Relaxed structures: Sc3Bi on amorphous Al2O3

The learned potential PET-MAD made the oxide and the electrode by melting and quenching. DFT then relaxed the atoms toward forces of 0.1 eV/Å.

A periodic stack of oxide and electrode (Al58Bi11O87Sc33), relaxed in r2SCAN:
189
Lattice="10.5 0 0 0 10.5 0 0 0 26.5034" pbc="T T T"
Al 8.908 8.799 0.034
O 1.64 2.227 0.116
Al 3.039 6.13 0.292
O 6.413 3.461 0.457
O 9.22 4.642 0.521
Al 0.633 0.694 0.633
Al 5.997 1.775 0.743
O 3.759 4.368 0.71
O 6.509 5.967 0.706
O 4.244 1.475 0.804
O 1.959 10.012 1.001
Al 3.79 10.227 0.979
Al 3.106 2.801 1.092
O 1.328 6.151 1.111
Al 7.538 4.634 1.239
Al 5.94 7.663 1.244
Al 1.319 8.096 1.184
O 9.986 8.33 1.426
O 4.249 6.917 1.508
Al 10.37 5.417 1.718
O 5.183 9.499 1.815
O 10.465 1.337 2.131
O 6.474 1.327 2.386
O 6.928 7.914 2.73
O 2.674 2.599 2.808
O 9.162 6.298 2.751
O 2.163 7.992 2.8
O 7.61 4.1 2.916
O 0.507 4.235 2.867
O 8.409 9.946 2.887
Al 6.578 10.015 2.905
Al 8.804 8.143 3.047
Al 0.896 2.528 3.066
Al 3.55 6.829 3.133
Al 9.561 0.636 3.634
Al 6.823 2.619 3.567
O 2.976 5.254 3.716
Al 3.458 3.575 4.148
Al 8.363 5.325 4.071
O 8.248 1.852 4.296
Al 1.432 8.456 4.307
O 5.21 3.011 4.375
Al 1.106 5.072 4.431
O 4.581 7.504 4.394
O 0.086 9.591 4.357
O 0.364 1.682 4.494
Al 6.427 7.651 4.529
O 6.329 9.626 4.654
O 6.801 5.865 4.776
O 8.362 7.872 4.841
O 9.827 4.951 5.001
O 1.102 6.813 4.958
O 1.944 3.608 5.256
O 2.616 9.09 5.426
O 3.767 1.543 6.129
Al 8.4 2.139 6.114
Al 1 2.25 6.056
Al 3.954 7.907 6.08
Al 7.159 10.248 6.097
O 8.923 0.294 6.174
Al 5.228 2.488 6.198
O 7.766 3.824 6.238
Al 10.49 9.979 6.165
O 6.657 1.425 6.455
Al 6.645 5.27 6.522
Al 3.093 10.494 6.493
Al 8.624 7.731 6.63
O 1.331 0.551 6.699
O 9.989 2.853 6.747
Al 9.4 4.628 6.717
O 5.179 4.165 6.842
Al 1.08 6.897 6.783
O 10.375 8.305 6.83
O 2.838 6.777 6.933
O 8.261 6.074 7.047
O 7.353 8.871 7.194
O 4.298 9.346 7.204
O 0.351 5.462 7.499
Sc 4.028 5.43 8.034
Sc 5.702 8.256 8.285
Sc 0.637 5.165 9.548
Bi 3.023 2.89 9.682
Bi 8.679 2.856 9.988
Bi 9.129 7.47 10.102
Bi 2.799 7.086 10.395
Sc 5.792 6.055 10.773
Sc 8.286 0.034 10.917
Bi 5.5 9.517 11.035
Sc 0.684 2.517 11.477
Sc 5.932 2.765 11.602
Sc 3.259 0.842 12.043
Sc 8.704 5.083 11.977
Sc 3.165 4.624 12.266
Sc 0.656 6.956 12.574
Sc 7.872 7.976 12.635
Bi 0.326 10.312 12.715
Sc 8.64 2.07 13.131
Sc 3.958 7.666 13.298
Sc 6.116 5.15 13.532
Sc 6.179 0.341 13.598
Bi 0.322 4.173 13.901
Sc 4.338 2.82 14.819
Bi 3.51 10.492 14.922
Bi 6.514 8.063 15.144
Sc 9.086 6.255 15.219
Sc 1.168 8.662 15.16
Sc 8.875 10.086 15.237
Sc 0.898 1.655 15.302
Sc 2.437 5.687 15.365
Sc 7.401 2.902 15.57
Sc 5.379 5.398 16.436
Sc 4 8.272 16.802
Sc 6.296 0.225 16.991
Bi 0.652 6.801 17.544
Sc 2.746 0.72 17.801
Bi 8.119 4.735 17.778
Sc 7.194 7.714 17.985
Sc 9.629 2.252 18.066
Sc 10.492 9.708 18.107
Sc 1.942 3.803 18.186
Sc 5.428 2.852 18.351
O 3.603 8.36 18.832
Sc 3.743 6.309 18.95
Al 5.159 9.551 19.135
O 1.689 10.148 19.182
O 0.468 2.94 19.445
Al 7.612 0.329 19.479
O 7 6.927 19.801
O 9.265 9.97 19.811
O 2.266 5.108 19.935
Al 6.367 5.15 20.099
O 6.112 3.292 20.222
Al 2.712 9.182 20.298
Al 0.807 6.233 20.371
O 4.727 5.631 20.529
O 4.554 9.321 20.841
O 9.764 7.18 20.891
O 1.998 7.589 20.986
Al 0.767 3.131 21.158
Al 7.986 6.979 21.2
Al 9.597 8.948 21.159
O 7.145 0.765 21.308
Al 3.51 4.567 21.253
O 2.482 3.089 21.609
Al 6.053 2.32 21.715
O 0.345 4.859 21.679
O 7.283 5.509 21.815
O 2.504 10.247 21.846
O 7.985 8.601 21.927
O 10.43 1.885 22.202
O 4.775 3.703 22.401
O 4.73 1.213 22.48
O 10.459 9.53 22.53
Al 4.261 9.936 22.457
Al 2.524 7.221 22.639
Al 7.247 10.039 22.595
O 7.466 2.95 22.731
O 3.197 5.63 22.729
Al 1.213 0.293 22.907
Al 3.496 2.402 22.926
Al 8.89 1.968 23.035
Al 7.361 4.627 23.316
Al 0.174 5.371 23.355
O 3.504 8.445 23.44
O 0.921 6.986 23.48
O 5.861 9.63 23.592
O 8.329 0.406 23.726
O 2.06 1.585 23.776
Al 4.34 4.856 23.885
O 8.986 5.067 23.993
Al 0.129 8.514 24.012
O 3.481 3.398 24.51
O 6.074 4.758 24.509
O 1.372 9.694 24.509
O 0.742 4.24 24.695
O 9.115 2.477 24.864
Al 1.87 2.871 24.954
Al 2.869 8.904 25.027
O 9.391 8.086 25.07
Al 8.408 0.965 25.423
Al 9.579 4.088 25.377
O 4.118 5.919 25.373
Al 5.98 9.685 25.371
O 4.25 9.693 25.817
O 6.708 0.777 25.946
O 2.333 7.758 26.216
Al 5.376 4.885 26.252
O 9.562 0.059 26.387
O 7.006 8.639 26.475

A periodic stack of oxide and electrode (Al58Bi11O87Sc33), relaxed in r2SCAN:
189
Lattice="10.5 0 0 0 10.5 0 0 0 26.2035" pbc="T T T"
O 4.403 5.214 0.002
O 7.208 3.864 0.057
O 6.328 10.196 0.163
Al 6.276 8.493 0.33
Al 5.541 3.903 0.407
O 0.912 1.471 0.455
Al 1.094 3.258 0.6
O 8.016 8.002 0.68
Al 2.869 5.184 0.928
Al 6.195 1.171 0.972
O 4.778 8.094 1.14
Al 8.399 3.381 1.209
O 0.981 9.347 1.227
O 7.921 1.634 1.531
O 2.67 3.503 1.506
O 10.154 3.727 1.5
Al 0.73 7.642 1.607
O 2.208 6.579 1.831
Al 1.29 0.419 1.905
O 5.255 4.002 2.219
O 9.851 6.723 2.41
O 5.247 1.361 2.487
O 8.129 4.531 2.524
Al 8.22 7.561 2.516
O 2.824 0.909 2.584
Al 3.829 2.667 2.607
O 6.536 6.781 2.559
Al 8.713 0.569 2.746
Al 4.934 7.578 2.757
O 10.488 0.702 3.048
Al 9.901 4.928 3.014
Al 6.538 5.026 2.976
O 8.229 9.348 3.007
Al 4.246 0.189 3.353
O 1.197 4.902 3.558
Al 2.215 6.39 3.65
O 4.039 6.373 3.845
O 4.816 9.055 3.78
O 1.451 7.858 4.127
O 8.459 1.212 4.344
O 3.258 3.14 4.285
O 8.253 7.29 4.535
O 9.391 4.537 4.748
O 6.58 5.248 4.698
Al 8.29 9.009 4.803
Al 10.459 0.811 4.886
Al 1.631 3.761 4.864
O 4.278 0.846 4.974
O 0.416 2.514 5.307
Al 5.087 5.902 5.322
O 9.828 9.615 5.347
Al 8.235 5.713 5.502
Al 0.921 8.781 5.524
Al 5.261 9.082 5.55
O 1.575 10.477 5.516
O 6.899 9.868 5.601
Al 7.37 1.137 5.715
Al 4.408 2.664 5.683
O 6.133 2.339 6.084
O 1.714 5.011 6.141
O 5.355 7.417 6.143
Al 9.455 3.321 6.202
O 4.514 4.472 6.166
Al 3.095 0.417 6.279
O 8.672 1.723 6.75
O 4.02 9.507 6.741
O 7.898 4.372 6.76
Al 0.38 6.102 6.937
O 3.372 2.003 7.035
O 1.058 7.789 6.963
Al 6.589 3.347 7.614
Sc 3.215 5.126 7.584
O 10.114 3.482 7.913
Sc 4.604 8.219 8.252
Sc 8.818 5.074 8.616
Sc 9.076 1.804 8.783
Sc 1.422 7.615 9.047
Sc 3.769 2.206 9.08
Sc 0.991 4.081 9.354
Bi 6.301 6.224 9.444
Bi 0.922 0.203 9.453
Bi 6.125 0.099 9.718
Sc 6.692 3.096 10.403
Sc 8.385 8.484 10.406
Sc 3.639 5.539 10.47
Sc 3.308 9.827 10.884
Sc 10.19 6.312 11.466
Sc 9.535 3.306 11.633
Sc 1.878 1.768 11.844
Sc 5.506 8.16 11.997
Sc 8.282 0.702 12.063
Bi 4.463 3.449 12.31
Sc 6.957 5.625 12.299
Bi 2.455 7.363 12.33
Sc 0.31 9.495 12.322
Sc 1.609 4.436 13.141
Sc 5.44 0.557 13.158
Sc 8.268 8.346 13.582
Bi 9.293 4.896 14.106
Sc 6.878 3.136 14.198
Sc 2.87 9.753 14.166
Sc 0.205 1.805 14.355
Sc 4.17 5.876 14.469
Sc 3.349 2.428 14.793
Sc 0.924 6.944 14.817
Bi 5.512 8.517 15.227
Bi 8.09 0.759 15.469
Sc 7.193 6.025 15.86
Sc 10.403 9.436 15.95
Sc 5.272 0.675 16.706
Bi 5.235 3.948 16.667
Bi 2.097 0.68 16.804
Sc 2.195 4.764 16.847
Sc 9.474 3.55 16.858
Sc 2.95 8.096 16.985
Bi 9.889 6.55 17.309
O 4.268 7.774 18.705
O 5.7 0.018 18.794
O 9.284 3.126 18.945
O 1.76 7.855 18.926
O 2.471 5.102 19.035
Al 3.043 6.719 19.451
Al 4.667 9.268 19.551
O 1.299 2.403 19.673
O 6.488 2.773 19.659
O 0.204 0.037 19.837
Al 7.935 3.852 19.751
Al 1.505 9.319 19.791
O 3.091 10.163 19.807
Al 6.694 0.999 19.868
O 7.824 5.651 19.862
Al 9.167 6.849 19.877
Al 10.104 1.862 19.986
O 8.419 0.893 20.119
O 3.688 2.666 20.084
Al 2.25 3.802 20.149
Al 2.599 1.278 20.24
O 8.551 8.402 20.249
Al 5.132 3.468 20.56
O 5.174 5.199 20.635
Al 9.205 9.897 20.647
O 5.063 8.722 21.189
Al 6.758 5.545 21.288
O 2.936 6.81 21.251
O 10.172 6.402 21.366
O 5.996 0.727 21.479
O 1.211 8.842 21.504
O 7.695 3.955 21.608
O 10.201 2.508 21.73
Al 1.275 7.127 21.844
O 2.025 0.976 21.903
O 2.207 3.902 21.956
Al 4.47 7.214 22.165
O 5.119 3.241 22.389
O 6.337 6.79 22.418
O 9.579 10.146 22.365
Al 5.392 9.844 22.605
Al 8.864 3.133 22.717
Al 0.867 10.242 22.659
Al 1.361 2.417 22.801
Al 6.116 1.857 22.856
Al 3.647 4.064 23.068
Al 9.734 6.012 23.128
O 7.844 1.746 23.395
O 4.207 8.615 23.444
O 7.056 9.432 23.364
O 4.116 5.762 23.454
O 0.941 6.491 23.473
Al 8.492 0.033 23.707
O 5.031 0.781 23.743
O 9.508 4.409 23.671
Al 7.104 7.689 23.691
O 0.561 1.254 23.91
O 2.947 2.774 24.109
O 8.775 7.281 24.071
O 1.311 9.312 24.134
Al 2.967 9.025 24.669
Al 3.914 1.478 24.932
Al 4.479 6.547 25.031
Al 1.362 6.439 25.146
O 6.034 7.406 25.081
O 9.438 9.945 25.154
Al 0.815 0.199 25.322
O 2.896 7.343 25.337
O 2.927 0.118 25.45
Al 9.255 8.205 25.61
O 1.578 4.849 25.919
O 0.172 7.285 26.104
O 5.017 2.238 26.173

A periodic stack of oxide and electrode (Al58Bi11O87Sc33), relaxed in r2SCAN:
189
Lattice="10.5 0 0 0 10.5 0 0 0 26.5841" pbc="T T T"
Al 3.621 1.429 0.197
O 4.373 3.025 0.192
O 7.812 10.075 0.194
O 5.646 7.791 0.517
O 4.913 0.131 0.602
Al 9.368 5.615 0.716
Al 9.602 9.966 0.661
Al 4.2 8.891 0.842
Al 2.353 5.831 0.856
O 1.052 9.662 0.917
O 8.815 3.884 1.05
Al 6.559 0.381 1.108
O 9.78 1.168 1.135
O 0.585 5.558 1.16
O 6.956 2.1 1.314
Al 5.714 3.517 1.28
O 8.2 6.707 1.295
O 2.962 7.429 1.292
Al 1.136 1.345 1.512
Al 6.542 6.689 1.715
O 2.967 1.361 1.946
Al 8.703 2.337 1.979
O 5.598 5.24 1.964
O 9.512 8.971 2.159
O 2.67 4.995 2.452
O 0.607 2.851 2.556
O 6.768 9.966 2.63
Al 0.911 4.6 2.705
O 4.117 9.146 2.67
Al 0.695 9.28 2.666
O 4.898 3.212 2.921
Al 3.175 7.681 3.006
Al 8.033 8.771 3.074
O 0.836 0.414 3.216
Al 3.764 1.966 3.402
Al 4.272 4.87 3.401
O 6.865 7.437 3.358
O 8.211 1.853 3.657
O 1.607 8.131 3.653
Al 5.336 9.878 3.697
O 4.313 6.684 3.853
O 10.475 5.145 3.988
O 5.138 1.051 4.138
Al 0.978 1.94 4.098
Al 6.648 1.974 4.595
O 2.56 2.429 4.555
O 8.682 9.418 4.561
Al 5.737 7.251 4.741
Al 8.983 0.67 5.19
O 5.513 8.94 5.163
O 10.29 1.889 5.348
Al 1.512 7.821 5.473
O 6.592 3.439 5.586
Al 0.033 5.523 5.678
O 2.001 6.187 5.706
O 7.313 0.852 5.819
O 10.313 7.375 5.78
Al 2.724 4.59 5.983
O 6.136 6.233 6.076
Al 9.182 8.628 6.076
O 1.964 9.281 6.205
O 0.99 4.069 6.388
Al 5.396 4.599 6.435
O 8.837 5.275 6.415
O 9.803 10.181 6.58
Al 7.932 3.792 6.762
Sc 6.442 9.865 6.835
Al 0.197 2.613 6.999
O 7.778 8.191 7.025
Al 0.958 10.158 7.281
O 3.872 4.476 7.384
Al 7.538 6.328 7.361
O 8.951 2.591 7.479
O 1.224 1.356 7.686
O 6.745 4.587 7.836
Sc 8.2 1.649 9.23
Sc 7.854 8.385 9.332
Sc 3.661 4.52 9.504
Sc 1.449 1.431 9.736
Bi 0.465 8.953 9.679
Bi 0.455 4.146 9.8
Sc 5.284 10.413 9.754
Sc 7.106 5.13 9.966
Bi 5.043 7.446 10.333
Sc 9.973 6.552 11.055
Sc 5.641 2.729 11.474
Bi 7.498 0.218 11.639
Sc 2.424 8.157 11.915
Bi 3.32 0.557 11.951
Sc 9.389 2.817 12.159
Sc 2.27 3.225 12.287
Sc 7.544 7.793 12.429
Sc 0.07 10.495 12.353
Sc 4.569 5.556 12.733
Bi 7.632 4.907 13.202
Bi 1.154 5.707 13.366
Sc 5.108 9.191 13.355
Sc 0.052 8.305 14.383
Sc 8.041 10.362 14.442
Sc 4.641 2.029 14.578
Sc 2.594 10.211 14.823
Sc 2.957 7.17 15.238
Sc 6.472 6.947 15.303
Sc 0.143 1.098 15.484
Sc 1.755 3.694 15.462
Sc 8.179 2.995 15.656
Bi 4.519 4.728 15.786
Sc 5.671 10.088 16.297
Sc 9.908 5.768 16.467
Bi 8.493 8.514 16.8
Sc 0.994 8.977 17.447
Al 10.439 3.055 17.578
Bi 6.028 2.138 17.678
Bi 4.05 8.255 17.785
Sc 8.644 0.706 17.904
Sc 2.826 1.341 17.952
Sc 2.498 5.365 18.151
O 9.306 5.848 18.438
Sc 7.743 4.685 18.517
O 4.193 5.095 19.274
Al 10.193 7.021 19.398
O 10.408 2.985 19.53
O 0.572 8.623 19.454
O 1.204 5.989 19.622
O 1.889 1.226 19.95
Al 1.645 3 19.867
Sc 4.603 3.285 19.948
Al 4.887 6.627 19.939
O 8.783 0.66 20.063
O 6.635 5.938 20.113
O 8.049 3.735 20.422
O 8.828 7.83 20.378
Al 9.134 2.359 20.556
Al 3.392 0.719 20.799
Al 8.945 9.588 20.89
O 5.589 7.976 21.017
Al 1.19 8.867 21.084
Al 2.059 5.896 21.204
O 3.572 6.76 21.161
Al 7.271 7.471 21.227
O 2.792 9.515 21.218
O 1.982 4.068 21.34
Al 7.048 4.764 21.418
O 5.71 3.696 21.751
O 1.124 7.271 21.897
Al 4.066 8.398 21.892
O 7.542 9.235 21.956
O 10.381 9.732 21.954
O 3.563 2.107 22.084
O 9.351 2.316 22.371
O 7.593 6.098 22.508
O 4.717 10.048 22.638
Al 5.099 2.498 22.902
Al 2.665 3.657 22.97
Al 6.408 10.078 22.994
O 6.534 1.412 23.244
O 2.321 5.493 23.333
O 10.099 5.163 23.356
Al 0.747 6.583 23.512
Al 8.254 1.601 23.6
Al 10.167 3.437 23.57
O 9.797 7.673 23.632
O 3.67 8.072 23.629
Al 10.142 9.434 23.726
O 1.304 2.733 23.819
O 4.204 3.58 24.005
Al 8.662 6.341 24.004
O 8.551 10.397 24.009
Al 4.085 9.709 24.377
O 1.172 10.158 24.408
Al 3.196 6.552 24.551
Al 1.871 1.278 24.726
O 8.836 2.814 24.749
O 5.99 9.302 24.679
O 4.985 6.154 24.8
O 3.616 0.913 24.854
O 1.524 7.286 25.04
O 7.606 7.493 24.956
Al 5.914 7.511 25.326
Al 8.005 9.187 25.288
Al 4.642 4.4 25.534
O 8.93 5.376 25.572
O 9.849 9.086 25.713
Al 1.422 8.924 25.826
O 3.262 9.088 25.93
Al 8.08 3.876 25.97
O 3.094 5.295 25.987
O 6.385 4.184 26.157
O 1.773 1.643 26.431
